Relaxed structures: P4/mmm TiAl(101) on Pm-3m Ca3SnO(110)

5 cells of TiAl(101) on 2 of Ca3SnO(110), with [10-1] along [001]; the film is strained by −2.6% and −3.1% in the plane and +1.2% along its normal. The learned potential PET-MAD placed the film on the substrate, for up to three pairs of terminations. DFT then relaxed up to 6 Å on each side of the interface, with the rest of the substrate held and the rest of the film rigid, and the same atoms of each slab alone.

The interface (25 Al, 42 Ca, 14 O, 14 Sn and 25 Ti atoms), relaxed in r2SCAN+rVV10:
120
Lattice="4.8088 0 0 0 13.6012 0 0 0 48" pbc="T T F"
Ca 2.397 5.445 6.59
Ca 2.397 12.246 6.59
Ca 4.806 3.309 7.899
O 2.398 3.603 7.944
Ca 4.806 10.11 7.899
O 2.398 10.403 7.944
Sn 4.805 6.731 7.995
Sn 4.805 13.532 7.995
Ca 2.404 1.62 9.432
Ca 2.404 8.42 9.432
Ca 2.404 5.021 9.774
Ca 2.404 11.822 9.774
Ca 4.808 0.031 11.337
Ca 4.808 6.832 11.337
Sn 4.806 3.364 11.354
O 2.401 6.799 11.367
Sn 4.806 10.164 11.354
O 2.401 13.599 11.367
Ca 2.404 1.7 13.025
Ca 2.404 5.101 13.025
Ca 2.404 8.501 13.025
Ca 2.404 11.901 13.025
Sn 0 0 14.726
Ca 0 3.4 14.726
O 2.404 3.4 14.726
Sn 0 6.801 14.726
Ca 0 10.201 14.726
O 2.404 10.201 14.726
Ca 2.404 1.7 16.426
Ca 2.404 5.101 16.426
Ca 2.404 8.501 16.426
Ca 2.404 11.901 16.426
Ca 0 0 18.126
O 2.404 0 18.126
Sn 0 3.4 18.126
Ca 0 6.801 18.126
O 2.404 6.801 18.126
Sn 0 10.201 18.126
Ca 2.404 1.7 19.826
Ca 2.404 5.101 19.826
Ca 2.404 8.501 19.826
Ca 2.404 11.901 19.826
Sn 0 0 21.526
Ca 0 3.4 21.526
O 2.404 3.4 21.526
Sn 0 6.801 21.526
Ca 0 10.201 21.526
O 2.404 10.201 21.526
Ca 2.404 1.7 23.226
Ca 2.404 5.101 23.226
Ca 2.404 8.501 23.226
Ca 2.404 11.901 23.226
Sn 4.806 3.356 24.903
O 2.401 6.787 24.883
Ca 4.806 6.829 24.93
Sn 4.807 10.179 24.88
O 2.401 13.594 24.914
Ca 4.806 0.037 24.963
Ca 2.402 11.769 26.449
Ca 2.402 4.962 26.461
Ca 2.399 8.451 26.766
Ca 2.398 1.665 26.86
O 2.402 10.287 28.112
O 2.397 3.531 28.177
Sn 4.798 6.769 28.293
Sn 4.804 13.596 28.473
Ca 4.803 9.986 28.577
Ca 4.796 3.217 28.71
Ca 2.397 5.379 29.507
Ca 2.4 12.037 29.522
Ti 0.053 0.852 31.666
Al 2.473 2.275 31.781
Ti 0.058 6.304 31.894
Al 2.465 7.654 31.961
Ti 0.096 9.034 32.024
Al 2.492 10.364 31.967
Ti 0.08 11.739 32.033
Ti 0.056 3.605 32.16
Al 2.453 4.938 32.245
Al 2.454 13.161 32.168
Ti 3.355 0.887 34.331
Al 0.926 2.198 34.283
Al 0.92 7.66 34.301
Ti 3.296 9.023 34.324
Al 0.899 10.389 34.334
Al 0.905 13.123 34.32
Ti 3.287 3.572 34.398
Al 0.89 4.966 34.381
Ti 3.334 6.322 34.4
Ti 3.292 11.756 34.377
Ti 1.732 0.869 36.687
Al 4.136 2.229 36.687
Ti 1.732 3.589 36.687
Al 4.136 4.949 36.687
Ti 1.732 6.309 36.687
Al 4.136 7.669 36.687
Ti 1.732 9.029 36.687
Al 4.136 10.389 36.687
Ti 1.732 11.749 36.687
Al 4.136 13.11 36.687
Ti 0.161 0.868 38.999
Al 2.564 2.228 39.021
Ti 0.161 3.588 38.999
Al 2.564 4.948 39.021
Ti 0.161 6.308 38.999
Al 2.564 7.668 39.021
Ti 0.161 9.028 38.999
Al 2.564 10.388 39.021
Ti 0.161 11.748 38.999
Al 2.564 13.109 39.021
Ti 3.387 0.865 41.31
Ti 3.387 3.586 41.31
Ti 3.387 6.306 41.31
Ti 3.387 9.026 41.31
Ti 3.387 11.746 41.31
Al 0.998 2.224 41.446
Al 0.998 4.944 41.446
Al 0.998 7.665 41.446
Al 0.998 10.385 41.446
Al 0.998 13.105 41.446

The strained slab of P4/mmm TiAl(101) alone (25 Al and 25 Ti atoms), relaxed in r2SCAN+rVV10:
50
Lattice="4.8088 0 0 0 13.6012 0 0 0 23.04" pbc="T T F"
Al 2.466 2.226 6.769
Al 2.466 4.946 6.77
Al 2.466 7.666 6.769
Al 2.466 10.387 6.769
Al 2.466 13.107 6.769
Ti 0.073 0.866 6.919
Ti 0.073 3.586 6.919
Ti 0.073 6.307 6.919
Ti 0.073 9.026 6.918
Ti 0.073 11.747 6.919
Ti 3.302 0.867 9.189
Al 0.908 2.227 9.183
Ti 3.303 3.587 9.189
Al 0.908 4.947 9.183
Ti 3.303 6.307 9.189
Al 0.908 7.667 9.183
Ti 3.303 9.027 9.189
Al 0.908 10.387 9.183
Ti 3.303 11.748 9.189
Al 0.908 13.108 9.183
Ti 1.739 0.867 11.521
Al 4.143 2.227 11.521
Ti 1.739 3.588 11.521
Al 4.143 4.948 11.521
Ti 1.739 6.308 11.521
Al 4.143 7.668 11.521
Ti 1.739 9.028 11.521
Al 4.143 10.388 11.521
Ti 1.739 11.748 11.521
Al 4.143 13.108 11.521
Ti 0.169 0.866 13.834
Ti 0.169 3.587 13.834
Ti 0.169 6.307 13.834
Ti 0.169 9.027 13.834
Ti 0.169 11.747 13.834
Al 2.572 2.226 13.856
Al 2.572 4.947 13.856
Al 2.572 7.667 13.856
Al 2.572 10.387 13.856
Al 2.572 13.107 13.856
Ti 3.394 0.864 16.145
Ti 3.394 3.584 16.145
Ti 3.394 6.305 16.145
Ti 3.394 9.025 16.145
Ti 3.394 11.745 16.145
Al 1.006 2.223 16.28
Al 1.006 4.943 16.28
Al 1.006 7.663 16.28
Al 1.006 10.384 16.28
Al 1.006 13.104 16.28
